Relaxed point defects in TeSr2Be2O3 (R32)

Each is one defect in a periodic cell, named by the atoms that it adds and removes. Nearby atoms may have rearranged, and its site needn't be the most stable one. Unless it was free, the lattice is the bulk crystal's, which may come from another functional.

O in place of one Sr atom (Be12O19Sr11Te6, charge -2), loosely relaxed in r2SCAN:
48
Lattice="-9.744 0 0 -4.872 -5.6257 -7.3349 -2.436 -7.0322 7.3349" pbc="T T T"
Te -9.729 -5.603 -7.282
Te -14.599 -5.73 -7.221
Sr -12.071 -6.899 -5.437
Sr -7.35 -7.085 -5.313
O -13.084 -8.639 -3.997
O -5.692 -4.377 -3.887
Be -14.592 -8.44 -3.768
Be -4.819 -5.624 -3.767
O -10.319 -7.023 -3.684
Be -9.665 -5.631 -3.651
O -2.999 -2.856 -3.698
O -5.454 -7.033 -3.646
O -13.018 -5.504 -3.628
O -10.582 -4.388 -3.645
Be -12.117 -4.251 -3.598
O -8.216 -8.632 -3.516
Be -9.746 -8.448 -3.45
O -8.151 -5.512 -3.546
O -7.887 -2.861 -3.419
Be -7.162 -4.284 -3.269
O -10.798 -9.509 -3.126
Sr -12.135 -7.208 -1.959
Sr -4.791 -2.859 -1.951
Sr -7.151 -7.017 -1.8
Sr -9.772 -2.847 -1.81
O -6.551 -4.574 -1.568
Te -14.496 -8.594 -0.041
Te -12.141 -4.29 -0.013
Te -9.643 -8.398 0.086
Te -7.337 -4.142 0.219
Sr -7.234 -9.819 1.888
Sr -9.763 -5.681 1.95
Sr -12.077 -9.81 2.036
O -10.638 -7.276 3.613
O -10.639 -4.036 3.586
Be -9.712 -8.508 3.697
Be -4.854 -8.444 3.731
O -8.195 -8.307 3.679
O -7.956 -5.646 3.746
Be -7.313 -4.242 3.703
O -13.062 -8.298 3.781
Be -12.157 -7.058 3.843
Be -7.293 -7.05 3.817
Be -2.422 -4.238 3.777
O -5.813 -7.314 4.013
O -2.825 -5.639 4.184
Sr -9.889 -5.663 5.403
Sr -4.862 -5.646 5.443

O in place of one Sr atom (Be12O19Sr11Te6, charge -4), loosely relaxed in r2SCAN:
48
Lattice="-9.744 0 0 -4.872 -5.6257 -7.3349 -2.436 -7.0322 7.3349" pbc="T T T"
Te -9.799 -5.649 -7.245
Sr -12.214 -7.075 -5.36
Sr -7.363 -7.06 -5.322
O -5.478 -7.073 -3.894
O -13.043 -5.398 -3.911
O -5.843 -4.372 -3.859
Be -14.627 -8.45 -3.717
O -10.605 -4.329 -3.669
Be -12.14 -4.205 -3.716
Be -7.333 -4.212 -3.677
O -13.109 -8.614 -3.631
O -10.411 -6.991 -3.597
Be -9.751 -5.618 -3.641
O -8.221 -5.464 -3.577
O -3.034 -2.816 -3.609
O -8.21 -8.555 -3.483
Be -9.762 -8.391 -3.394
Be -4.862 -5.626 -3.436
Sr -9.756 -2.817 -1.877
Sr -12.49 -6.848 -1.833
Sr -6.928 -6.823 -1.792
O -4.829 -5.638 -1.835
Sr -4.829 -3.227 -1.796
Te -0.041 -0.067 0.01
Te -14.608 -8.706 0.078
Te -9.691 -8.365 0.099
Te -11.97 -4.146 0.128
Te -7.455 -4.1 0.075
Sr -12.193 -9.777 1.934
Sr -7.265 -9.881 1.98
Sr -9.652 -5.607 1.978
Be -9.738 -8.464 3.621
O -10.654 -7.222 3.63
O -10.419 -9.845 3.662
O -13.088 -8.258 3.721
O -8.224 -8.314 3.722
O -10.648 -4.067 3.654
Be -4.887 -8.415 3.765
Be -12.188 -7.009 3.809
Be -7.302 -4.219 3.836
Be -2.452 -4.19 3.79
Be -7.312 -7.069 3.9
O -7.951 -5.641 3.855
O -5.821 -7.27 4.033
O -2.906 -5.602 4.116
O -5.841 -3.946 4.094
Sr -9.896 -5.661 5.433
Sr -4.883 -5.618 5.455

O in place of one Sr atom (Be12O19Sr11Te6, charge +3, atomic moments summing to 0.6 μB), loosely relaxed in r2SCAN:
48
Lattice="-9.744 0 0 -4.872 -5.6257 -7.3349 -2.436 -7.0322 7.3349" pbc="T T T"
Sr -12.16 -6.993 -5.511
Sr -7.415 -7.138 -5.381
O -13.142 -8.64 -3.915
O -10.299 -7.053 -3.844
Be -9.723 -5.643 -3.778
O -3.063 -2.878 -3.752
Be -14.643 -8.457 -3.739
O -13.052 -5.549 -3.679
O -8.194 -5.508 -3.662
O -10.631 -4.399 -3.71
Be -12.169 -4.301 -3.675
O -8.277 -8.745 -3.642
Be -9.791 -8.5 -3.579
Be -4.845 -5.706 -3.618
O -5.741 -4.442 -3.552
Be -7.263 -4.299 -3.563
O -7.899 -2.898 -3.618
O -5.525 -7.079 -3.505
O -10.869 -9.465 -3.094
Sr -12.009 -7.293 -2.142
Sr -7.414 -7.102 -1.989
Sr -9.784 -2.782 -2.049
Sr -4.841 -2.794 -1.955
Te -12.234 -4.42 -0.067
Te -7.141 -4.317 0.026
Te -9.592 -8.426 0.085
Te -9.821 -0.223 0.076
Te -4.92 -5.7 0.896
Sr -11.963 -9.959 1.889
Sr -9.728 -5.623 1.902
Sr -7.409 -10.086 1.975
O -5.221 -6.127 2.871
O -5.897 -7.409 3.163
Be -4.819 -8.575 3.418
O -13.094 -8.308 3.468
O -10.646 -7.325 3.489
Be -9.717 -8.531 3.551
O -8.194 -8.369 3.649
Be -7.438 -7.069 3.562
O -7.963 -5.67 3.634
O -10.657 -4.074 3.609
Be -12.168 -7.079 3.672
Be -2.432 -4.306 3.749
Be -7.359 -4.243 3.684
O -2.786 -5.71 4.196
Sr -9.989 -5.839 5.286
Sr -4.832 -5.544 5.427
Te -7.342 -6.968 7.209

O in place of one Sr atom (Be12O19Sr11Te6, charge -1, atomic moments summing to 0.6 μB), loosely relaxed in r2SCAN:
48
Lattice="-9.744 0 0 -4.872 -5.6257 -7.3349 -2.436 -7.0322 7.3349" pbc="T T T"
Te -9.74 -5.595 -7.291
Sr -12.084 -6.871 -5.427
Sr -7.346 -7.06 -5.303
O -13.082 -8.649 -4.029
Be -14.59 -8.444 -3.785
O -5.687 -4.38 -3.845
O -10.307 -7.02 -3.708
Be -9.666 -5.626 -3.654
Be -4.812 -5.632 -3.74
O -2.998 -2.858 -3.684
O -5.451 -7.038 -3.647
O -13.014 -5.507 -3.602
O -10.581 -4.381 -3.638
Be -12.117 -4.253 -3.591
O -8.211 -8.633 -3.546
Be -9.738 -8.445 -3.479
O -8.151 -5.504 -3.548
O -7.886 -2.864 -3.448
Be -7.173 -4.28 -3.302
O -10.8 -9.493 -3.138
Sr -12.105 -7.26 -1.992
Sr -4.807 -2.842 -1.975
Sr -9.752 -2.815 -1.864
Sr -7.162 -7.03 -1.83
O -6.623 -4.553 -1.508
Te -14.477 -8.528 -0.003
Te -12.112 -4.338 0.028
Te -9.643 -8.401 0.085
Te -9.732 -0.12 0.104
Te -7.352 -4.15 0.273
Sr -7.246 -9.828 1.898
Sr -12.073 -9.818 1.997
Sr -9.746 -5.73 2.013
O -10.633 -4.042 3.6
Be -9.708 -8.508 3.698
Be -4.854 -8.443 3.721
O -8.195 -8.304 3.667
O -10.638 -7.283 3.663
Be -7.313 -4.243 3.7
O -13.061 -8.301 3.752
Be -12.164 -7.056 3.839
Be -7.288 -7.05 3.823
O -7.95 -5.646 3.764
Be -2.42 -4.241 3.765
O -5.812 -7.318 4.017
O -2.838 -5.639 4.161
Sr -9.898 -5.65 5.414
Sr -4.864 -5.635 5.429

O in place of one Sr atom (Be12O19Sr11Te6, charge -3, atomic moments summing to 0.7 μB), loosely relaxed in r2SCAN:
48
Lattice="-9.744 0 0 -4.872 -5.6257 -7.3349 -2.436 -7.0322 7.3349" pbc="T T T"
Te -9.783 -5.706 -7.242
Sr -12.183 -7.06 -5.348
Sr -7.303 -7.052 -5.259
O -13.04 -5.435 -3.82
O -5.827 -4.368 -3.82
O -13.106 -8.624 -3.652
Be -14.625 -8.445 -3.665
O -5.471 -7.047 -3.702
O -10.611 -4.342 -3.706
Be -12.146 -4.217 -3.706
Be -7.325 -4.218 -3.67
O -3.038 -2.823 -3.657
O -10.41 -6.992 -3.555
Be -9.745 -5.622 -3.632
O -8.212 -5.472 -3.562
O -8.21 -8.554 -3.468
Be -9.762 -8.397 -3.378
Be -4.846 -5.577 -3.331
Sr -9.766 -2.785 -1.983
Sr -12.453 -6.924 -1.852
Sr -4.837 -3.022 -1.875
Sr -6.981 -6.845 -1.748
O -4.808 -5.457 -1.691
Te -14.638 -8.707 0.036
Te -7.522 -4.1 0.035
Te -9.7 -8.371 0.071
Te -11.955 -4.18 0.052
Te -9.781 -0.111 0.054
Sr -7.274 -9.907 1.937
Sr -12.203 -9.806 1.884
Sr -9.639 -5.649 2.017
O -10.412 -9.854 3.615
Be -9.743 -8.469 3.582
O -10.664 -7.237 3.629
O -10.652 -4.057 3.611
Be -4.889 -8.419 3.711
O -13.093 -8.25 3.652
O -8.228 -8.312 3.686
Be -12.198 -7.003 3.778
Be -7.3 -4.23 3.826
Be -2.449 -4.187 3.797
Be -7.314 -7.068 3.879
O -7.956 -5.647 3.852
O -5.832 -7.297 4.037
O -2.897 -5.598 4.124
O -5.842 -3.954 4.088
Sr -9.913 -5.678 5.44
Sr -4.881 -5.639 5.437

O in place of one Be atom (Be11O19Sr12Te6, charge -2), loosely relaxed in r2SCAN:
48
Lattice="-9.744 0 0 -4.872 -5.6257 -7.3349 -2.436 -7.0322 7.3349" pbc="T T T"
O -5.191 -5.344 -5.973
Sr -7.206 -6.916 -5.488
Sr -12.969 -6.771 -5.05
O -5.395 -7.348 -4.078
Be -9.792 -5.648 -3.755
O -8.169 -8.557 -3.746
Be -9.7 -8.376 -3.677
O -10.429 -7.029 -3.663
O -8.264 -5.413 -3.748
O -10.63 -4.344 -3.686
Be -14.63 -8.664 -3.648
Be -7.416 -4.131 -3.557
O -3.028 -2.804 -3.496
O -13.107 -8.769 -3.352
Be -12.15 -4.233 -3.397
O -12.987 -5.429 -3.152
O -5.981 -4.308 -3.216
Sr -6.629 -6.514 -2.232
Sr -9.768 -2.91 -1.932
Sr -12.075 -7.082 -1.795
Sr -4.815 -2.918 -1.745
Te -12.143 -12.609 -0.001
Te -9.641 -8.519 0.097
Te -4.937 -8.441 0.106
Te -12.089 -4.223 0.14
Te -7.402 -4.046 0.201
Sr -12.2 -9.857 1.906
Sr -9.726 -5.731 1.919
Sr -4.927 -5.61 1.915
Sr -7.382 -10.125 2.215
O -7.835 -5.68 3.555
O -3.133 -5.629 3.604
Be -7.249 -4.242 3.616
Be -2.451 -4.219 3.596
O -10.481 -9.77 3.656
Be -9.765 -8.414 3.736
Be -4.844 -8.444 3.684
O -13.054 -8.279 3.671
O -5.74 -7.202 3.702
Be -7.269 -7.102 3.724
Be -12.189 -7.003 3.704
O -10.653 -4.268 3.714
O -5.73 -4.04 3.669
O -8.226 -8.3 3.805
O -10.647 -7.143 3.807
Sr -9.493 -5.502 5.404
Sr -4.911 -5.534 5.395
Te -12.064 -6.95 6.781

Te in place of one Sr atom (Be12O18Sr11Te7, charge +2), loosely relaxed in r2SCAN:
48
Lattice="-9.744 0 0 -4.872 -5.6257 -7.3349 -2.436 -7.0322 7.3349" pbc="T T T"
Sr -12.189 -6.988 -5.426
Sr -7.324 -6.938 -5.399
O -13.063 -8.612 -3.661
O -8.201 -8.598 -3.695
Be -9.72 -8.441 -3.709
O -10.385 -7.055 -3.697
O -5.488 -7.055 -3.664
Be -9.769 -5.635 -3.66
Be -4.881 -5.636 -3.7
O -13.098 -5.438 -3.669
O -5.797 -4.394 -3.662
Be -14.609 -8.464 -3.644
O -8.239 -5.453 -3.592
O -10.675 -4.38 -3.581
Be -12.206 -4.186 -3.615
Be -7.317 -4.222 -3.562
O -7.916 -2.796 -3.532
Sr -7.299 -7.097 -1.917
Sr -12.175 -7.008 -1.934
Sr -9.774 -2.79 -1.899
Sr -4.919 -2.808 -1.917
Te -9.758 -8.469 -0.039
Te -4.789 -8.13 0.245
Te -7.111 -4.405 0.189
Te -2.67 -4.295 0.187
Sr -7.342 -9.876 1.908
Sr -9.762 -5.7 1.908
Te -4.872 -5.64 1.888
Sr -12.105 -9.889 1.955
Be -4.853 -8.425 3.537
O -5.727 -7.089 3.457
O -3.146 -5.647 3.464
Be -7.302 -4.234 3.537
Be -2.443 -4.211 3.529
O -5.719 -4.128 3.501
O -8.189 -8.255 3.638
Be -12.195 -7.058 3.647
Be -7.307 -7 3.608
O -7.942 -5.618 3.641
O -5.525 -9.796 3.689
Be -9.731 -8.42 3.663
O -13.079 -8.303 3.686
O -10.662 -7.179 3.67
O -10.656 -4.097 3.693
Sr -9.696 -5.641 5.413
Sr -4.873 -5.621 5.438
Te -12.176 -7.018 7.29
Te -7.302 -7.012 7.299

Te in place of one Sr atom (Be12O18Sr11Te7, charge -2), loosely relaxed in r2SCAN:
48
Lattice="-9.744 0 0 -4.872 -5.6257 -7.3349 -2.436 -7.0322 7.3349" pbc="T T T"
Te -9.864 -5.604 -7.287
Te -4.971 -5.758 -7.188
Sr -7.442 -7.261 -5.376
Sr -12.129 -7.148 -5.442
Be -9.69 -5.622 -3.765
O -10.585 -4.369 -3.76
O -13.13 -8.618 -3.736
O -10.323 -7.022 -3.7
Be -4.844 -5.64 -3.714
O -13.036 -5.523 -3.686
O -8.149 -5.51 -3.718
O -5.715 -4.357 -3.654
Be -12.122 -4.28 -3.737
Be -7.254 -4.257 -3.714
Be -14.648 -8.441 -3.648
O -5.524 -7.029 -3.64
O -8.228 -8.628 -3.446
Be -9.764 -8.45 -3.434
O -10.805 -9.497 -3.065
Sr -9.697 -2.687 -2.114
Sr -4.678 -2.637 -2.071
Sr -12.139 -7.152 -1.949
Sr -7.254 -6.943 -1.843
Te -14.638 -8.591 -0.101
Te -11.622 -4.281 -0.073
Te -7.805 -4.204 -0.041
Te -9.703 -8.399 0.094
Te -4.869 -4.441 0.494
Sr -7.307 -9.898 1.812
Sr -12.261 -9.815 1.788
Sr -9.663 -5.711 2.058
O -10.354 -9.906 3.49
O -5.431 -9.906 3.463
Be -9.749 -8.498 3.483
O -8.239 -8.262 3.502
O -13.121 -8.232 3.537
Be -4.891 -8.448 3.596
O -10.672 -4.059 3.634
O -10.686 -7.3 3.704
Be -7.317 -7.051 3.821
Be -12.212 -7.019 3.758
Be -7.344 -4.219 3.848
Be -2.449 -4.242 3.845
O -7.935 -5.643 3.85
O -5.879 -7.436 4.147
O -2.891 -5.642 4.196
Sr -9.962 -5.694 5.47
Sr -4.911 -5.665 5.482

Te in place of one Sr atom (Be12O18Sr11Te7, charge -4), loosely relaxed in r2SCAN:
48
Lattice="-9.744 0 0 -4.872 -5.6257 -7.3349 -2.436 -7.0322 7.3349" pbc="T T T"
Te -9.83 -5.583 -7.19
Te -14.585 -5.797 -7.041
Sr -7.305 -7.325 -5.33
Sr -12.113 -7.077 -5.292
O -10.576 -4.333 -3.761
Be -7.285 -4.263 -3.816
O -13.139 -8.586 -3.667
Be -9.713 -5.602 -3.735
Be -4.847 -5.586 -3.697
O -8.161 -5.528 -3.718
O -5.743 -4.329 -3.711
Be -14.66 -8.402 -3.636
O -13.051 -5.44 -3.606
Be -12.112 -4.184 -3.642
O -8.288 -8.663 -3.472
O -10.362 -7.004 -3.522
O -5.511 -6.971 -3.532
Be -9.82 -8.47 -3.36
Sr -4.817 -2.611 -2.067
Sr -9.428 -2.663 -2.032
Sr -12.313 -6.998 -1.769
Sr -7.362 -6.952 -1.845
Te -11.978 -3.662 -0.586
Te -14.9 -8.844 -0.426
Te -7.242 -4.128 -0.057
Te -9.732 -8.433 0.005
Te -3.433 -6.228 1.443
Sr -9.935 -5.572 1.744
Sr -7.292 -9.886 1.784
Sr -12.507 -9.518 1.905
O -10.376 -9.926 3.31
O -5.415 -9.83 3.322
Be -9.783 -8.505 3.29
O -10.751 -3.895 3.275
O -8.273 -8.289 3.436
O -10.724 -7.34 3.526
Be -7.396 -7.037 3.726
Be -12.263 -6.927 3.679
O -8.049 -5.643 3.677
Be -4.925 -8.431 3.816
Be -2.442 -4.252 3.798
Be -7.387 -4.243 3.787
O -13.18 -8.174 4.035
O -5.929 -3.996 4.145
O -6.011 -7.437 4.224
O -2.612 -5.584 4.541
Sr -9.989 -5.878 5.311
Sr -4.827 -5.745 5.436

Te in place of one Sr atom (Be12O18Sr11Te7, charge +1, atomic moments summing to 0.6 μB), loosely relaxed in r2SCAN:
48
Lattice="-9.744 0 0 -4.872 -5.6257 -7.3349 -2.436 -7.0322 7.3349" pbc="T T T"
Sr -12.174 -7.003 -5.451
Sr -7.391 -6.976 -5.349
O -13.155 -8.602 -3.8
Be -14.673 -8.442 -3.672
O -10.362 -6.995 -3.723
O -5.54 -7.029 -3.659
Be -9.748 -5.596 -3.668
Be -4.876 -5.634 -3.699
O -13.083 -5.474 -3.651
O -5.767 -4.371 -3.684
O -8.25 -8.614 -3.625
O -8.217 -5.434 -3.575
O -10.658 -4.352 -3.614
Be -12.196 -4.213 -3.618
Be -7.289 -4.208 -3.593
O -7.903 -2.79 -3.609
Be -9.777 -8.412 -3.539
O -10.779 -9.527 -3.25
Sr -12.148 -7.193 -1.979
Sr -9.721 -2.763 -1.99
Sr -4.9 -2.767 -1.963
Sr -7.289 -7.09 -1.882
Te -14.571 -8.483 0.01
Te -9.781 -0.064 -0.012
Te -9.711 -8.403 0.064
Te -7.035 -4.384 0.124
Te -2.624 -4.341 0.112
Te -4.666 -5.519 1.736
Sr -12.133 -9.882 1.898
Sr -7.309 -9.857 1.886
Sr -9.683 -5.625 1.95
O -3.112 -5.647 3.441
Be -4.861 -8.423 3.543
Be -9.725 -8.409 3.592
O -13.067 -8.309 3.61
O -8.191 -8.247 3.619
O -10.659 -7.174 3.639
Be -12.19 -7.06 3.582
O -5.745 -7.148 3.564
Be -7.283 -6.994 3.638
Be -2.473 -4.21 3.571
O -5.508 -9.826 3.685
O -7.948 -5.612 3.697
Be -7.346 -4.198 3.692
O -10.696 -4.082 3.672
Sr -9.743 -5.678 5.422
Sr -4.897 -5.634 5.386
Te -7.306 -7.047 7.313

Te in place of one Sr atom (Be12O18Sr11Te7, charge -1, atomic moments summing to 0.6 μB), loosely relaxed in r2SCAN:
48
Lattice="-9.744 0 0 -4.872 -5.6257 -7.3349 -2.436 -7.0322 7.3349" pbc="T T T"
Te -9.862 -5.673 -7.261
Te -4.938 -5.733 -7.219
Sr -7.36 -7.173 -5.377
Sr -12.194 -7.1 -5.419
Be -9.7 -5.617 -3.789
O -10.596 -4.365 -3.758
O -13.132 -8.617 -3.714
O -10.334 -7.015 -3.721
Be -4.846 -5.622 -3.683
O -13.042 -5.506 -3.662
O -8.159 -5.493 -3.721
Be -12.13 -4.265 -3.733
O -5.727 -4.347 -3.661
Be -7.263 -4.24 -3.708
O -8.232 -8.618 -3.554
Be -14.647 -8.43 -3.629
O -5.518 -7.016 -3.638
Be -9.764 -8.442 -3.486
O -10.783 -9.51 -3.131
Sr -9.685 -2.696 -2.112
Sr -4.692 -2.648 -2.066
Sr -12.105 -7.148 -1.954
Sr -7.309 -6.979 -1.894
Te -4.902 -8.438 -0.044
Te -11.681 -4.293 -0.045
Te -7.71 -4.231 -0.02
Te -9.713 -8.384 0.079
Te -4.833 -4.914 0.305
Sr -7.338 -9.88 1.823
Sr -12.236 -9.81 1.822
Sr -9.649 -5.711 2.092
O -10.358 -9.887 3.508
O -5.444 -9.896 3.46
Be -9.751 -8.479 3.518
O -8.238 -8.261 3.524
Be -4.888 -8.445 3.618
O -13.115 -8.236 3.563
O -10.681 -7.277 3.734
O -10.667 -4.049 3.67
Be -7.318 -7.051 3.849
Be -12.213 -7.012 3.78
Be -7.337 -4.22 3.839
Be -2.455 -4.236 3.804
O -7.936 -5.641 3.878
O -5.883 -7.446 4.179
O -2.912 -5.625 4.171
Sr -9.952 -5.666 5.481
Sr -4.924 -5.652 5.474

Te in place of one Sr atom (Be12O18Sr11Te7, charge -3, atomic moments summing to 0.6 μB), loosely relaxed in r2SCAN:
48
Lattice="-9.744 0 0 -4.872 -5.6257 -7.3349 -2.436 -7.0322 7.3349" pbc="T T T"
Te -9.817 -5.583 -7.211
Te -14.635 -5.79 -7.088
Sr -12.13 -7.069 -5.367
Sr -7.352 -7.22 -5.308
O -13.15 -8.597 -3.725
Be -14.668 -8.422 -3.657
Be -9.729 -5.594 -3.72
Be -4.854 -5.612 -3.67
O -8.182 -5.498 -3.659
O -5.745 -4.351 -3.668
O -10.601 -4.326 -3.747
Be -7.284 -4.248 -3.737
O -10.366 -7.001 -3.582
O -13.056 -5.477 -3.597
Be -12.139 -4.217 -3.644
O -8.282 -8.65 -3.48
O -5.523 -7 -3.542
Be -9.813 -8.452 -3.388
O -10.82 -9.572 -3.154
Sr -9.498 -2.68 -2.055
Sr -4.811 -2.635 -2.023
Sr -12.258 -7.123 -1.84
Sr -7.326 -6.951 -1.819
Te -11.934 -3.762 -0.407
Te -14.86 -8.848 -0.289
Te -7.266 -4.102 -0.091
Te -9.704 -8.404 0.031
Te -3.473 -6.077 1.223
Sr -7.322 -9.91 1.827
Sr -9.81 -5.553 1.777
Sr -12.387 -9.615 1.856
Be -9.77 -8.48 3.33
O -10.363 -9.904 3.367
O -10.731 -3.975 3.389
O -5.481 -9.864 3.453
O -8.263 -8.287 3.506
O -10.717 -7.295 3.475
Be -12.245 -6.932 3.65
Be -7.374 -7.035 3.748
O -8.026 -5.641 3.675
Be -4.934 -8.438 3.754
O -13.165 -8.199 3.796
Be -7.381 -4.238 3.765
Be -2.46 -4.247 3.813
O -5.954 -7.395 4.177
O -2.7 -5.611 4.469
Sr -10.009 -5.822 5.284
Sr -4.877 -5.694 5.478

Te in place of one Be atom (Be11O18Sr12Te7, charge +2), loosely relaxed in r2SCAN:
48
Lattice="-9.744 0 0 -4.872 -5.6257 -7.3349 -2.436 -7.0322 7.3349" pbc="T T T"
Te -14.587 -5.616 -7.31
Sr -12.146 -7.043 -5.481
Sr -7.327 -7.001 -5.496
O -8.21 -8.626 -3.819
Be -9.73 -8.467 -3.768
O -13.09 -8.565 -3.697
O -10.299 -7.033 -3.695
Be -9.694 -5.608 -3.74
O -8.149 -5.481 -3.659
O -10.597 -4.368 -3.666
Be -14.608 -8.516 -3.615
O -5.577 -7.067 -3.584
O -12.98 -5.531 -3.557
O -5.749 -4.262 -3.574
Be -7.368 -4.178 -3.571
O -3.064 -2.839 -3.627
Be -12.087 -4.181 -3.512
Te -4.855 -5.615 -2.585
Sr -7.655 -7.207 -1.888
Sr -9.714 -2.759 -1.899
Sr -11.862 -7.341 -1.846
Sr -4.845 -2.382 -1.848
Te -4.892 -8.366 -0.172
Te -12.258 -4.291 -0.173
Te -7.24 -4.262 -0.141
Te -12.198 -12.506 0.073
Te -9.716 -8.601 0.132
Sr -9.764 -5.646 1.822
Sr -12.231 -9.787 1.92
Sr -7.217 -9.839 1.886
Sr -4.897 -5.646 1.88
Be -9.77 -8.428 3.539
Be -2.439 -4.247 3.519
O -10.397 -9.831 3.65
Be -4.886 -8.445 3.646
O -8.24 -8.249 3.585
O -10.676 -7.187 3.576
Be -7.341 -7.001 3.607
O -7.965 -5.605 3.551
O -3.089 -5.629 3.609
Be -7.331 -4.215 3.56
O -10.652 -4.081 3.564
O -5.804 -4.041 3.647
O -13.114 -8.268 3.677
O -5.817 -7.219 3.67
Be -12.201 -7.028 3.657
Sr -9.77 -5.667 5.35
Sr -4.848 -5.65 5.401

Te in place of one Be atom (Be11O18Sr12Te7, charge +1, atomic moments summing to 0.6 μB), loosely relaxed in r2SCAN:
48
Lattice="-9.744 0 0 -4.872 -5.6257 -7.3349 -2.436 -7.0322 7.3349" pbc="T T T"
Sr -12.178 -7.02 -5.463
Sr -7.303 -6.965 -5.468
O -8.219 -8.609 -3.808
Be -9.738 -8.437 -3.756
O -13.025 -5.357 -3.849
O -13.111 -8.567 -3.704
O -10.324 -7.01 -3.69
Be -9.717 -5.587 -3.75
O -8.181 -5.462 -3.652
O -10.595 -4.327 -3.699
Be -14.634 -8.513 -3.608
O -5.632 -7.105 -3.569
O -5.761 -4.331 -3.624
Be -7.322 -4.191 -3.581
Be -12.093 -4.118 -3.598
O -3.06 -2.768 -3.555
Te -4.68 -5.729 -2.558
Sr -7.605 -7.135 -1.878
Sr -9.752 -2.773 -1.928
Sr -11.896 -7.413 -1.843
Sr -4.929 -2.535 -1.847
Te -12.213 -4.319 -0.161
Te -4.903 -8.45 -0.074
Te -12.182 -12.55 0.029
Te -7.338 -4.215 -0.029
Te -9.65 -8.603 0.133
Sr -9.76 -5.657 1.845
Sr -12.187 -9.794 1.925
Sr -4.906 -5.647 1.867
Sr -7.206 -9.953 1.952
Be -7.34 -4.207 3.545
Be -2.447 -4.234 3.531
Be -9.749 -8.426 3.558
O -8.219 -8.253 3.62
O -10.667 -7.187 3.581
Be -7.327 -7 3.625
O -7.965 -5.602 3.58
O -3.091 -5.62 3.603
O -10.659 -4.099 3.581
O -10.375 -9.826 3.679
Be -4.879 -8.398 3.656
O -13.099 -8.258 3.652
O -5.797 -7.163 3.651
Be -12.194 -7.019 3.66
O -5.811 -4.017 3.664
Sr -9.763 -5.675 5.361
Sr -4.85 -5.65 5.383
Te -12.176 -7.051 7.277

Sr in place of one O atom (Be12O17Sr13Te6, charge +2), loosely relaxed in r2SCAN:
48
Lattice="-9.744 0 0 -4.872 -5.6257 -7.3349 -2.436 -7.0322 7.3349" pbc="T T T"
Sr -12.189 -7 -5.511
Sr -7.342 -7.078 -5.395
O -13.11 -5.408 -3.778
O -13.124 -8.575 -3.747
O -10.342 -7.043 -3.701
O -5.518 -6.987 -3.653
Be -9.734 -5.65 -3.663
Be -4.898 -5.579 -3.749
O -8.218 -5.416 -3.726
O -5.78 -4.324 -3.681
O -8.211 -8.674 -3.589
Be -14.651 -8.388 -3.61
Be -9.723 -8.434 -3.553
O -10.669 -4.427 -3.572
Be -12.19 -4.185 -3.634
Be -7.304 -4.167 -3.614
Sr -12.183 -6.959 -2.087
Sr -7.29 -7.009 -1.921
Sr -9.793 -2.808 -1.911
Sr -4.851 -2.813 -1.927
Te -7.323 -4.124 -0.141
Te -14.573 -8.411 0.042
Te -2.502 -4.28 0.05
Te -4.867 -0.087 -0.033
Te -9.719 -8.333 0.059
Sr -12.167 -7.068 1.558
Sr -12.082 -10.284 1.943
Sr -7.284 -9.817 1.939
Sr -5.266 -5.427 1.957
Sr -9.478 -5.319 2.003
Be -9.749 -8.385 3.632
Be -4.827 -8.358 3.638
O -10.395 -9.794 3.672
O -5.422 -9.78 3.695
O -8.212 -8.241 3.692
O -13.028 -8.123 3.671
O -10.653 -7.099 3.663
O -5.755 -7.131 3.682
Be -2.432 -4.298 3.715
O -10.659 -4.027 3.732
Be -7.292 -7.019 3.789
O -7.874 -5.581 3.754
Be -7.321 -4.151 3.765
O -5.808 -4.003 3.836
Be -12.136 -6.902 4.143
Sr -9.711 -5.593 5.478
Sr -4.924 -5.586 5.53
Te -2.47 -7.007 7.245

Sr in place of one O atom (Be12O17Sr13Te6, charge +4), loosely relaxed in r2SCAN:
48
Lattice="-9.744 0 0 -4.872 -5.6257 -7.3349 -2.436 -7.0322 7.3349" pbc="T T T"
Sr -12.212 -6.99 -5.514
Sr -7.33 -6.704 -5.527
O -8.176 -8.536 -3.754
O -5.533 -7.014 -3.773
Be -4.939 -5.59 -3.757
O -13.164 -5.417 -3.769
O -13.054 -8.556 -3.682
Be -14.577 -8.378 -3.696
Be -9.705 -8.41 -3.705
O -10.387 -7.053 -3.726
O -8.297 -5.341 -3.729
O -5.842 -4.344 -3.733
Be -9.791 -5.673 -3.645
Be -12.253 -4.206 -3.605
O -10.75 -4.481 -3.474
Be -7.35 -4.12 -3.541
O -3.022 -2.77 -3.536
O -7.995 -2.709 -3.509
Sr -7.305 -7.016 -1.961
Sr -12.176 -6.936 -2.03
Sr -4.914 -2.806 -1.905
Sr -9.924 -3.057 -1.724
Te -7.383 -4.14 -0.162
Te -14.568 -8.384 0.061
Te -9.774 -8.377 0.083
Te -2.566 -4.251 0.481
Sr -12.184 -7.156 1.725
Sr -5.452 -5.563 1.821
Sr -7.263 -9.803 1.946
Sr -9.375 -5.49 1.937
Sr -12.093 -10.322 2.046
Be -2.206 -3.757 3.128
O -10.575 -4.052 3.57
Be -9.715 -8.38 3.705
O -8.188 -8.227 3.677
O -10.649 -7.073 3.734
O -5.695 -7.143 3.727
O -7.783 -5.575 3.716
Be -7.24 -4.129 3.706
O -5.71 -4.033 3.69
Be -4.825 -8.406 3.753
O -13.011 -8.216 3.798
Be -7.241 -7.031 3.813
Be -11.904 -7.461 4.495
Sr -9.617 -5.447 5.447
Sr -5.09 -5.526 5.544
Te -12.177 -6.984 6.94
Te -7.376 -7.083 7.264
